Relaxed structures from a DFT study of a C dangling bond (backed by three C, a C on a Si site of the top layer) near the interface of SiO2 on the polar faces of 4H-SiC (model 4)

They can include metastable forms and reference structures, such as a clean host or a free molecule. Learned potentials proposed many of the starting structures, and made any amorphous part.

A reaction's end (C92H10O63Si118), relaxed in r2SCAN:
283
Lattice="11.0972 0 0 -0.4268 11.089 0 -0.2095 -0.4619 25.8273" pbc="T T T"
C 8.889 4.109 0.647
C 10.213 9.208 0.552
C 1.649 0.385 0.705
C 9.741 1.115 0.715
C 6.717 1.91 0.686
C 0.767 3.321 0.706
C 7.178 9.959 0.685
C 4.183 10.656 0.736
C 3.773 2.566 0.825
C 5.924 4.708 0.809
C 2.95 5.525 0.773
C -0.041 6.27 0.755
C 8.048 7.024 0.789
C 5.074 7.728 0.821
C 2.184 8.551 0.759
Si 6.317 0.145 1.254
Si 0.355 1.599 1.338
Si 8.454 2.362 1.297
Si 10.598 4.56 1.338
Si 1.682 6.778 1.298
Si 9.773 7.512 1.303
Si 0.806 9.738 1.304
Si 8.922 10.452 1.256
Si 3.352 0.832 1.37
Si 2.483 3.808 1.35
Si 7.632 5.296 1.37
Si 4.648 5.998 1.358
Si 6.773 8.231 1.378
Si 5.449 3.048 1.513
Si 3.844 8.962 1.508
C 6.352 0.121 3.192
C 0.367 1.59 3.228
C 8.474 2.34 3.209
C 2.494 3.804 3.25
C 10.607 4.549 3.231
C 1.666 6.781 3.213
C 9.769 7.515 3.212
C 0.799 9.716 3.208
C 8.916 10.454 3.179
C 3.358 0.838 3.26
C 5.481 3.051 3.346
C 7.629 5.285 3.26
C 4.66 6.009 3.26
C 6.779 8.249 3.262
C 3.813 8.977 3.342
Si 9.754 1.096 3.835
Si -0.049 6.282 3.841
Si 10.188 9.23 3.842
Si 7.206 9.978 3.841
Si 1.645 0.354 3.859
Si 6.783 1.824 3.881
Si 3.763 2.565 3.904
Si 0.787 3.316 3.863
Si 8.908 4.053 3.869
Si 5.929 4.79 3.905
Si 2.935 5.533 3.858
Si 8.066 7.016 3.867
Si 5.089 7.734 3.908
Si 2.079 8.489 3.875
Si 4.232 10.718 3.888
C 1.648 0.356 5.747
C 9.754 1.095 5.736
C 0.789 3.312 5.748
C 2.933 5.533 5.746
C -0.055 6.274 5.735
C 10.185 9.233 5.735
C 7.204 9.977 5.741
C 6.783 1.829 5.77
C 3.778 2.568 5.778
C 8.909 4.046 5.757
C 5.929 4.79 5.78
C 8.059 7.011 5.755
C 5.077 7.744 5.78
C 2.075 8.492 5.757
C 4.226 10.715 5.77
Si 8.058 0.601 6.398
Si 5.074 1.343 6.407
Si 2.068 2.086 6.387
Si 10.186 2.815 6.391
Si 7.208 3.554 6.405
Si 4.213 4.299 6.385
Si 1.223 5.038 6.37
Si 9.336 5.774 6.378
Si 6.351 6.513 6.402
Si 3.36 7.255 6.386
Si 0.365 7.999 6.376
Si 8.479 8.741 6.375
Si 5.504 9.477 6.397
Si 2.51 10.219 6.382
Si 10.607 10.957 6.373
C -0.063 -0.126 8.266
C 8.054 0.602 8.298
C 5.074 1.339 8.302
C 2.073 2.094 8.274
C 10.188 2.812 8.297
C 7.209 3.554 8.304
C 4.218 4.294 8.265
C 1.225 5.036 8.257
C 9.33 5.771 8.271
C 6.339 6.512 8.286
C 3.359 7.252 8.274
C 0.363 8 8.27
C 8.473 8.74 8.271
C 5.502 9.475 8.296
C 2.511 10.22 8.272
Si 1.65 0.369 8.876
Si 9.753 1.087 8.933
Si 6.78 1.834 8.939
Si 3.786 2.576 8.892
Si 0.797 3.325 8.915
Si 8.92 4.049 8.928
Si 5.917 4.783 8.909
Si 2.936 5.516 8.881
Si -0.057 6.261 8.877
Si 8.043 7.008 8.885
Si 5.062 7.749 8.913
Si 2.08 8.49 8.882
Si 10.178 9.243 8.885
Si 7.207 9.971 8.931
Si 4.218 10.698 8.923
C 1.652 0.38 10.742
C -0.053 6.26 10.748
C 9.744 1.084 10.843
C 6.779 1.836 10.84
C 3.789 2.568 10.765
C 0.799 3.333 10.818
C 8.926 4.051 10.832
C 5.91 4.777 10.795
C 2.939 5.5 10.752
C 8.036 7.008 10.753
C 5.058 7.75 10.808
C 2.078 8.485 10.757
C 10.181 9.248 10.764
C 7.206 9.974 10.837
C 4.217 10.688 10.825
Si 1.664 6.739 11.344
Si 9.761 7.504 11.32
Si 0.806 9.743 11.345
Si 3.362 0.857 11.383
Si 0.363 1.6 11.404
Si 5.469 3.05 11.442
Si 2.529 3.778 11.44
Si 7.62 5.279 11.402
Si 4.623 6.018 11.403
Si 6.774 8.246 11.429
Si 6.35 0.114 11.482
Si 8.482 2.337 11.497
Si 10.628 4.575 11.49
Si 3.758 8.96 11.463
Si 8.911 10.437 11.512
C 9.756 7.503 13.136
C 1.696 6.689 13.177
C 0.842 9.791 13.19
C 3.397 0.981 13.269
C 0.346 1.607 13.264
C 7.59 5.268 13.273
C 4.602 6.024 13.283
C 6.781 8.244 13.324
C 6.344 0.122 13.392
C 8.464 2.351 13.431
C 5.314 3.001 13.362
C 2.645 3.65 13.373
C 3.734 8.953 13.423
C 10.657 4.602 13.494
C 8.917 10.406 13.544
Si 1.659 0.408 13.823
C 3.808 2.468 13.791
Si 8.105 7.011 13.809
Si 5.843 4.786 13.875
Si 2.926 5.478 13.914
Si 0.008 6.474 13.93
Si 5.09 7.711 13.931
Si 1.903 8.413 13.917
Si 10.346 9.095 13.937
Si 4.184 10.718 13.943
Si 9.779 1.095 14.003
Si 6.724 1.865 14.042
Si 0.857 3.281 13.97
Si 8.874 4.114 14.03
Si 7.132 9.941 14.08
C 0.384 8.012 15.143
O 3.917 2.243 15.174
O 8.434 6.994 15.42
O 1.564 0.502 15.491
H 3.237 1.618 15.465
O 5.864 5.016 15.494
O 2.695 5.652 15.533
O 10.075 1.164 15.637
O 0.853 3.03 15.62
O 5.364 7.566 15.556
O 4.187 10.57 15.583
O 6.9 2 15.672
O 8.643 4.375 15.655
O 6.749 9.915 15.714
Si 0.473 1.537 16.174
H 3.74 3.782 16.154
H 4.337 4.189 16.236
H 0.401 8.059 16.224
Si 8.488 5.776 16.496
Si 5.685 6.281 16.512
Si 5.398 10.228 16.611
Si 2.899 5.562 17.161
Si 6.627 1.915 17.266
O 7.1 6.1 17.338
O 9.829 5.782 17.383
O 6.064 0.438 17.534
O 4.368 6.247 17.453
O 1.468 6.242 17.579
O 5.509 2.998 17.696
O 0.604 1.434 17.756
O 4.875 9.208 17.784
O 7.942 1.986 18.235
O 3.075 4.296 18.198
Si -0.009 6.272 18.253
O -0.399 7.809 18.616
Si 4.413 3.542 18.769
Si 0.23 0.907 19.236
O 10.476 10.419 19.178
Si 4.564 9.668 19.324
O 3.887 -0.242 19.446
O 3.748 2.308 19.521
O 0.069 5.278 19.55
Si -0.035 8.989 19.656
O 10.104 1.836 19.764
Si 8.477 1.981 19.779
O 5.344 4.39 19.806
O 1.568 9.03 19.782
O 5.931 10.104 20.012
O 1.566 0.982 20.148
Si 3.186 0.992 20.209
O 4.031 8.42 20.219
O 2.283 6.503 20.256
O 7.897 3.388 20.386
Si 2.532 8.057 20.647
O 8.011 0.767 20.767
Si 1.115 5.478 20.752
Si 6.433 3.894 20.91
O 8.206 9.239 20.925
O 10.566 8.538 21.132
Si 7.064 10.362 21.094
O 1.831 4.173 21.399
O 5.809 2.576 21.609
O 8.59 6.743 21.747
O 3.639 1.074 21.776
Si 9.136 8.267 21.809
O 6.564 5.114 21.956
O 0.41 6.195 22.025
O 2.148 8.238 22.228
Si 4.568 2.153 22.533
O 6.554 10.081 22.612
Si 7.515 6.106 22.786
Si 2.452 4.382 22.902
O 3.789 3.509 22.963
Si 1.393 7.036 23.036
O 2.618 5.963 23.31
O 6.652 7.38 23.397
O 9.166 8.582 23.415
Si 6.255 8.949 23.739
O 5.202 1.532 23.898
O 8.277 5.185 23.924
O 4.646 9.023 23.949
O 7.654 2.554 24.045
O 2.974 -0.355 24.139
O 1.02 1.435 24.105
O 10.124 3.23 24.093
O 1.466 3.938 24.078
O -0.024 10.067 24.074
O 0.32 7.472 24.172
Si 10.367 8.687 24.513
Si 8.664 3.723 24.586
Si 1.479 0.001 24.676
Si 0.483 2.843 24.687
Si 6.276 2.273 24.861
Si 3.47 9.616 24.871
O 7.041 9.479 25.058
O 5.745 3.833 25.218
O 2.455 8.32 25.196
H 9.535 0.663 25.442
H 2.778 5.073 25.51
H -0.255 5.792 25.488
H 7.799 6.563 25.527
H 3.629 2.116 25.559
H 4.806 7.27 25.555

A reaction's end (C92H10O63Si118), relaxed in r2SCAN:
283
Lattice="11.0972 0 0 -0.4268 11.089 0 -0.2095 -0.4619 25.8273" pbc="T T T"
C 8.888 4.116 0.647
C 10.214 9.212 0.553
C 1.648 0.39 0.707
C 9.739 1.119 0.716
C 6.715 1.915 0.685
C 0.765 3.326 0.708
C 7.178 9.962 0.684
C 4.183 10.662 0.739
C 3.771 2.571 0.826
C 5.923 4.713 0.809
C 2.948 5.53 0.775
C -0.043 6.275 0.758
C 8.046 7.029 0.79
C 5.072 7.733 0.823
C 2.185 8.557 0.76
Si 6.317 0.15 1.254
Si 0.353 1.604 1.34
Si 8.453 2.368 1.297
Si 10.596 4.565 1.34
Si 1.681 6.784 1.3
Si 9.77 7.517 1.306
Si 0.806 9.743 1.306
Si 8.921 10.456 1.257
Si 3.351 0.838 1.373
Si 2.481 3.813 1.353
Si 7.629 5.301 1.371
Si 4.646 6.003 1.36
Si 6.771 8.236 1.38
Si 5.447 3.053 1.513
Si 3.843 8.967 1.51
C 6.349 0.125 3.194
C 0.363 1.595 3.231
C 8.47 2.345 3.211
C 10.603 4.554 3.234
C 1.662 6.786 3.216
C 9.764 7.521 3.215
C 0.795 9.721 3.211
C 8.912 10.458 3.181
C 3.354 0.843 3.262
C 5.477 3.056 3.347
C 2.49 3.809 3.252
C 7.624 5.29 3.261
C 4.655 6.014 3.262
C 6.775 8.253 3.264
C 3.809 8.982 3.345
Si 9.75 1.1 3.837
Si -0.054 6.287 3.844
Si 10.183 9.235 3.846
Si 7.201 9.982 3.844
Si 1.641 0.358 3.862
Si 6.779 1.829 3.883
Si 3.759 2.57 3.907
Si 0.782 3.321 3.866
Si 8.903 4.058 3.87
Si 5.924 4.795 3.908
Si 2.931 5.538 3.861
Si 8.061 7.021 3.87
Si 5.085 7.739 3.911
Si 2.075 8.494 3.879
Si 4.228 10.723 3.891
C 9.748 1.099 5.738
C 2.927 5.538 5.749
C -0.061 6.279 5.738
C 10.18 9.238 5.74
C 7.197 9.981 5.744
C 1.642 0.36 5.751
C 6.776 1.833 5.772
C 3.772 2.573 5.781
C 0.783 3.316 5.751
C 8.902 4.052 5.759
C 5.922 4.795 5.782
C 8.052 7.016 5.758
C 5.071 7.75 5.784
C 2.068 8.497 5.761
C 4.22 10.719 5.773
Si 8.051 0.605 6.4
Si 5.066 1.347 6.41
Si 2.062 2.09 6.391
Si 10.177 2.82 6.392
Si 7.201 3.559 6.407
Si 4.206 4.303 6.389
Si 1.216 5.043 6.372
Si 9.33 5.779 6.382
Si 6.345 6.519 6.406
Si 3.354 7.261 6.388
Si 0.359 8.004 6.381
Si 8.472 8.746 6.38
Si 5.496 9.483 6.402
Si 2.504 10.224 6.388
Si 10.602 10.962 6.378
C -0.068 -0.121 8.274
C 8.045 0.606 8.299
C 5.065 1.342 8.305
C 2.064 2.098 8.278
C 10.175 2.817 8.298
C 7.2 3.559 8.305
C 4.208 4.297 8.27
C 1.214 5.041 8.259
C 9.322 5.777 8.275
C 6.33 6.518 8.29
C 3.351 7.259 8.276
C 0.356 8.004 8.276
C 8.465 8.744 8.275
C 5.49 9.483 8.304
C 2.502 10.225 8.281
Si 1.646 0.376 8.89
Si 9.744 1.092 8.934
Si 6.769 1.837 8.939
Si 3.777 2.576 8.898
Si 0.783 3.329 8.913
Si 8.908 4.056 8.931
Si 5.908 4.788 8.91
Si 2.926 5.523 8.88
Si -0.065 6.266 8.884
Si 8.034 7.011 8.891
Si 5.053 7.757 8.918
Si 2.073 8.494 8.89
Si 10.17 9.247 8.89
Si 7.198 9.975 8.934
Si 4.205 10.706 8.937
C 2.927 5.508 10.748
C 1.648 0.387 10.761
C 9.733 1.088 10.842
C 6.766 1.839 10.836
C 3.778 2.569 10.771
C 0.779 3.335 10.811
C 8.91 4.061 10.838
C 5.899 4.781 10.794
C -0.062 6.264 10.759
C 8.025 7.01 10.761
C 5.046 7.758 10.813
C 2.07 8.488 10.767
C 10.172 9.251 10.769
C 7.195 9.977 10.839
C 4.2 10.7 10.846
Si 9.75 7.507 11.329
Si 3.351 0.873 11.438
Si 0.352 1.602 11.407
Si 5.458 3.055 11.445
Si 2.51 3.783 11.415
Si 7.6 5.284 11.418
Si 4.614 6.021 11.398
Si 1.656 6.742 11.356
Si 6.764 8.249 11.432
Si 0.798 9.747 11.352
Si 6.339 0.117 11.484
Si 8.467 2.343 11.486
Si 10.615 4.577 11.493
Si 3.749 8.968 11.477
Si 8.901 10.441 11.511
C 9.743 7.504 13.146
C 1.69 6.687 13.201
C 0.835 9.789 13.192
C 0.328 1.606 13.266
C 2.62 3.663 13.318
C 7.561 5.273 13.302
C 4.592 6.024 13.27
C 6.77 8.243 13.325
C 6.334 0.121 13.389
C 3.38 1.02 13.365
C 8.442 2.359 13.408
C 5.3 3.011 13.36
C 3.725 8.965 13.446
C 10.642 4.6 13.503
C 8.906 10.41 13.538
C 3.764 2.576 13.784
Si 8.092 7.013 13.824
Si 1.636 0.405 13.858
Si 5.806 4.771 13.901
Si 2.926 5.453 13.884
Si -0.006 6.473 13.94
Si 5.08 7.703 13.932
Si 1.894 8.419 13.927
Si 10.339 9.099 13.94
Si 9.746 1.106 13.983
Si 6.711 1.865 14.02
Si 0.849 3.275 13.961
Si 8.855 4.111 14.027
Si 4.175 10.74 13.971
Si 7.124 9.938 14.071
H 3.755 2.581 14.874
C 0.373 8.011 15.154
O 8.429 6.981 15.436
O 1.386 0.384 15.507
O 5.65 4.899 15.531
O 2.815 5.412 15.52
O 5.365 7.504 15.547
O 9.973 1.221 15.625
O 6.897 1.95 15.649
O 0.862 2.985 15.608
O 4.222 10.594 15.61
O 8.61 4.352 15.655
O 6.761 9.882 15.704
Si 0.382 1.516 16.16
H 0.374 8.071 16.236
Si 8.456 5.75 16.497
Si 5.61 6.209 16.51
H 3.068 0.813 16.563
Si 5.438 10.221 16.625
O 3.479 1.632 16.858
H 2.761 2.245 17.045
Si 2.906 5.502 17.131
Si 6.738 1.872 17.256
O 7.043 6.029 17.3
O 9.786 5.761 17.407
O 1.448 6.102 17.538
O 4.306 6.282 17.477
O 6.186 0.398 17.565
O 0.518 1.456 17.746
O 5.692 3.002 17.709
O 4.882 9.197 17.776
O 3.223 4.124 17.933
O 8.075 1.946 18.199
Si -0.019 6.227 18.241
O -0.336 7.787 18.577
Si 4.521 3.482 18.705
Si 0.243 0.9 19.238
O 10.507 10.406 19.168
Si 4.591 9.64 19.323
O 3.946 -0.243 19.455
O 3.83 2.343 19.575
O 0.054 5.261 19.559
Si -0.006 8.971 19.631
O 10.138 1.809 19.842
Si 8.511 1.97 19.775
O 5.363 4.408 19.762
O 1.595 9.034 19.77
O 5.972 10.028 20.008
O 1.62 0.994 20.081
Si 3.239 1.001 20.191
O 2.259 6.493 20.233
O 4.04 8.392 20.209
O 7.9 3.381 20.343
Si 2.54 8.043 20.636
O 7.985 0.77 20.748
Si 1.098 5.474 20.761
Si 6.442 3.904 20.875
O 8.26 9.272 20.935
O -0.508 8.498 21.098
Si 7.082 10.355 21.092
O 1.825 4.171 21.398
O 5.823 2.597 21.6
O 8.594 6.75 21.733
O 3.655 1.07 21.771
Si 9.164 8.264 21.801
O 6.579 5.124 21.922
O 0.407 6.189 22.039
O 2.154 8.224 22.216
Si 4.583 2.16 22.518
O 6.566 10.077 22.607
Si 7.518 6.111 22.771
Si 2.458 4.377 22.898
O 3.796 3.511 22.951
Si 1.402 7.032 23.039
O 2.626 5.958 23.305
O 6.655 7.382 23.386
O 9.191 8.571 23.407
Si 6.26 8.95 23.736
O 5.212 1.541 23.888
O 8.274 5.19 23.914
O 4.651 9.032 23.95
O 7.659 2.56 24.047
O 2.977 -0.347 24.142
O 1.01 1.435 24.106
O 10.128 3.247 24.093
O 1.477 3.933 24.079
O -0.014 10.064 24.074
O 0.336 7.472 24.18
Si 10.379 8.684 24.516
Si 8.665 3.733 24.584
Si 1.481 0.005 24.679
Si 0.483 2.848 24.689
Si 6.278 2.28 24.859
Si 3.474 9.623 24.873
O 7.048 9.473 25.056
O 5.745 3.839 25.217
O 2.461 8.325 25.198
H 9.534 0.667 25.443
H 2.775 5.077 25.512
H -0.257 5.796 25.49
H 7.797 6.568 25.527
H 3.627 2.121 25.56
H 4.804 7.276 25.557

A reaction's end (C92H10O63Si118), relaxed in r2SCAN:
283
Lattice="11.0972 0 0 -0.4268 11.089 0 -0.2095 -0.4619 25.8273" pbc="T T T"
C 8.887 4.121 0.642
C 10.216 9.214 0.553
C 1.647 0.393 0.707
C 9.74 1.123 0.714
C 6.716 1.918 0.686
C 0.764 3.329 0.709
C 7.178 9.965 0.674
C 4.183 10.665 0.739
C 3.771 2.574 0.826
C 5.924 4.716 0.809
C 2.949 5.533 0.776
C -0.042 6.278 0.757
C 8.048 7.031 0.786
C 5.072 7.736 0.821
C 2.184 8.56 0.762
Si 6.317 0.152 1.252
Si 0.353 1.607 1.341
Si 8.453 2.372 1.295
Si 10.596 4.569 1.338
Si 1.681 6.787 1.301
Si 9.771 7.52 1.305
Si 0.807 9.747 1.308
Si 8.921 10.459 1.252
Si 3.351 0.841 1.372
Si 2.481 3.817 1.352
Si 7.63 5.304 1.37
Si 4.646 6.006 1.36
Si 6.772 8.239 1.374
Si 5.447 3.057 1.513
Si 3.844 8.97 1.51
C 6.351 0.128 3.192
C 0.365 1.598 3.231
C 8.472 2.349 3.209
C 10.604 4.557 3.232
C 1.663 6.789 3.216
C 9.766 7.523 3.213
C 0.797 9.725 3.212
C 8.913 10.461 3.178
C 3.356 0.846 3.262
C 5.478 3.059 3.347
C 2.492 3.812 3.252
C 7.627 5.294 3.26
C 4.657 6.017 3.261
C 6.777 8.257 3.26
C 3.811 8.985 3.344
Si 9.751 1.103 3.836
Si -0.052 6.291 3.844
Si 10.185 9.238 3.845
Si 7.203 9.985 3.842
Si 1.643 0.362 3.862
Si 6.781 1.832 3.881
Si 3.76 2.573 3.907
Si 0.784 3.324 3.865
Si 8.905 4.061 3.87
Si 5.926 4.798 3.907
Si 2.933 5.541 3.861
Si 8.063 7.024 3.868
Si 5.087 7.742 3.91
Si 2.077 8.497 3.879
Si 4.23 10.726 3.891
C 9.751 1.102 5.737
C 2.93 5.541 5.748
C -0.058 6.282 5.738
C 10.182 9.241 5.738
C 7.2 9.983 5.743
C 1.645 0.364 5.751
C 6.779 1.836 5.77
C 3.775 2.576 5.78
C 0.785 3.319 5.751
C 8.905 4.055 5.758
C 5.925 4.798 5.782
C 8.055 7.019 5.757
C 5.074 7.753 5.783
C 2.071 8.5 5.761
C 4.223 10.722 5.772
Si 8.054 0.608 6.399
Si 5.07 1.35 6.409
Si 2.065 2.093 6.391
Si 10.18 2.822 6.392
Si 7.204 3.562 6.406
Si 4.209 4.306 6.388
Si 1.219 5.046 6.372
Si 9.333 5.782 6.381
Si 6.348 6.522 6.406
Si 3.357 7.264 6.389
Si 0.363 8.007 6.381
Si 8.476 8.748 6.379
Si 5.499 9.486 6.402
Si 2.507 10.227 6.388
Si 10.605 10.965 6.378
C -0.064 -0.118 8.273
C 8.05 0.608 8.298
C 5.069 1.345 8.304
C 2.068 2.101 8.277
C 10.18 2.82 8.297
C 7.204 3.562 8.303
C 4.212 4.3 8.269
C 1.219 5.044 8.258
C 9.326 5.779 8.274
C 6.333 6.521 8.291
C 3.355 7.262 8.277
C 0.36 8.008 8.276
C 8.47 8.746 8.274
C 5.495 9.485 8.303
C 2.506 10.228 8.28
Si 1.65 0.379 8.891
Si 9.749 1.095 8.934
Si 6.775 1.84 8.937
Si 3.782 2.58 8.895
Si 0.788 3.332 8.914
Si 8.913 4.059 8.931
Si 5.912 4.79 8.91
Si 2.93 5.526 8.881
Si -0.061 6.269 8.884
Si 8.039 7.014 8.89
Si 5.056 7.76 8.918
Si 2.078 8.498 8.892
Si 10.176 9.25 8.892
Si 7.204 9.977 8.933
Si 4.21 10.708 8.936
C 2.932 5.511 10.749
C 1.653 0.39 10.762
C 9.739 1.09 10.842
C 6.773 1.842 10.835
C 3.784 2.573 10.768
C 0.785 3.339 10.811
C 8.916 4.063 10.836
C 5.903 4.783 10.794
C -0.057 6.268 10.757
C 8.031 7.011 10.76
C 5.05 7.761 10.815
C 2.076 8.493 10.771
C 10.179 9.254 10.771
C 7.202 9.977 10.836
C 4.206 10.702 10.845
Si 9.755 7.51 11.33
Si 3.357 0.877 11.431
Si 0.357 1.606 11.411
Si 5.463 3.056 11.444
Si 2.516 3.785 11.415
Si 7.606 5.285 11.416
Si 4.619 6.023 11.4
Si 1.66 6.747 11.356
Si 6.769 8.248 11.431
Si 0.803 9.752 11.359
Si 6.348 0.118 11.477
Si 8.476 2.345 11.486
Si 10.62 4.582 11.493
Si 3.755 8.972 11.481
Si 8.907 10.443 11.512
C 9.747 7.507 13.147
C 1.695 6.692 13.198
C 0.841 9.797 13.201
C 0.334 1.611 13.267
C 2.624 3.663 13.32
C 7.566 5.273 13.298
C 4.598 6.025 13.272
C 6.775 8.239 13.324
C 6.346 0.119 13.377
C 3.387 1.023 13.351
C 8.454 2.359 13.409
C 5.307 3.009 13.36
C 10.644 4.607 13.495
C 3.733 8.972 13.463
C 8.911 10.41 13.539
C 3.753 2.573 13.813
Si 8.097 7.011 13.825
Si 1.642 0.418 13.872
Si 5.811 4.771 13.902
Si 2.931 5.459 13.887
Si 0 6.475 13.938
Si 5.086 7.702 13.939
Si 1.896 8.422 13.934
Si 10.344 9.102 13.943
Si 9.76 1.104 13.996
Si 6.726 1.861 14.008
Si 0.842 3.281 13.974
Si 8.86 4.112 14.024
Si 4.187 10.75 13.959
Si 7.131 9.933 14.061
O 3.663 2.647 15.209
C 0.376 8.01 15.157
O 8.428 6.974 15.438
O 1.417 0.428 15.512
O 5.675 4.906 15.529
O 2.8 5.47 15.515
O 9.995 1.2 15.633
H 4.117 1.899 15.619
O 6.902 1.923 15.643
O 0.792 3.027 15.615
O 5.359 7.503 15.557
O 4.252 10.71 15.611
O 8.602 4.346 15.651
O 6.75 9.859 15.691
Si 0.406 1.538 16.175
H 0.377 8.063 16.239
Si 8.451 5.742 16.498
Si 5.607 6.204 16.515
Si 5.443 10.219 16.619
Si 2.893 5.483 17.125
H 3.241 0.693 17.206
Si 6.734 1.854 17.249
O 7.042 6.025 17.309
H 3.077 1.379 17.422
O 9.777 5.739 17.411
O 1.438 6.086 17.546
O 4.303 6.253 17.481
O 6.256 0.359 17.584
O 5.533 2.863 17.616
O 4.82 9.211 17.749
O 0.491 1.466 17.764
O 3.189 4.106 17.93
O 8.036 2.034 18.211
Si -0.028 6.203 18.245
O -0.35 7.762 18.579
Si 4.476 3.451 18.683
Si 0.229 0.876 19.237
O 10.498 10.381 19.152
Si 4.59 9.604 19.322
O 3.985 -0.257 19.544
O 3.783 2.314 19.557
O 0.038 5.238 19.567
Si -0.01 8.951 19.62
O 5.402 4.346 19.69
O 1.595 9.015 19.744
Si 8.493 1.972 19.785
O 10.11 1.766 19.857
O 6.012 9.91 19.966
O 1.601 0.948 20.097
Si 3.217 0.984 20.226
O 2.242 6.471 20.233
O 4.032 8.348 20.186
O 7.918 3.379 20.393
Si 2.528 8.022 20.62
O 7.907 0.762 20.706
Si 1.083 5.454 20.767
Si 6.44 3.897 20.866
O 8.306 9.312 20.95
O -0.494 8.478 21.096
Si 7.073 10.332 21.068
O 1.821 4.159 21.411
O 5.797 2.607 21.596
O 8.575 6.763 21.719
O 3.617 1.103 21.803
Si 9.175 8.265 21.803
O 6.551 5.142 21.888
O 0.398 6.173 22.048
O 2.145 8.219 22.199
Si 4.57 2.178 22.535
O 6.54 10.061 22.58
Si 7.5 6.113 22.752
Si 2.453 4.385 22.909
O 3.801 3.534 22.974
Si 1.395 7.032 23.032
O 2.623 5.966 23.306
O 6.641 7.379 23.382
O 9.194 8.56 23.41
Si 6.248 8.948 23.727
O 5.21 1.546 23.892
O 8.255 5.183 23.889
O 4.641 9.031 23.947
O 7.659 2.555 24.044
O 2.972 -0.345 24.142
O 1.007 1.44 24.106
O 10.126 3.253 24.09
O 1.474 3.94 24.089
O -0.02 10.069 24.074
O 0.339 7.477 24.179
Si 10.38 8.686 24.518
Si 8.659 3.735 24.576
Si 1.477 0.009 24.678
Si 0.479 2.851 24.69
Si 6.28 2.281 24.862
Si 3.47 9.627 24.875
O 7.04 9.479 25.044
O 5.751 3.842 25.218
O 2.459 8.329 25.2
H 9.536 0.672 25.442
H 2.777 5.082 25.513
H -0.255 5.799 25.489
H 7.8 6.568 25.522
H 3.627 2.124 25.56
H 4.802 7.278 25.556
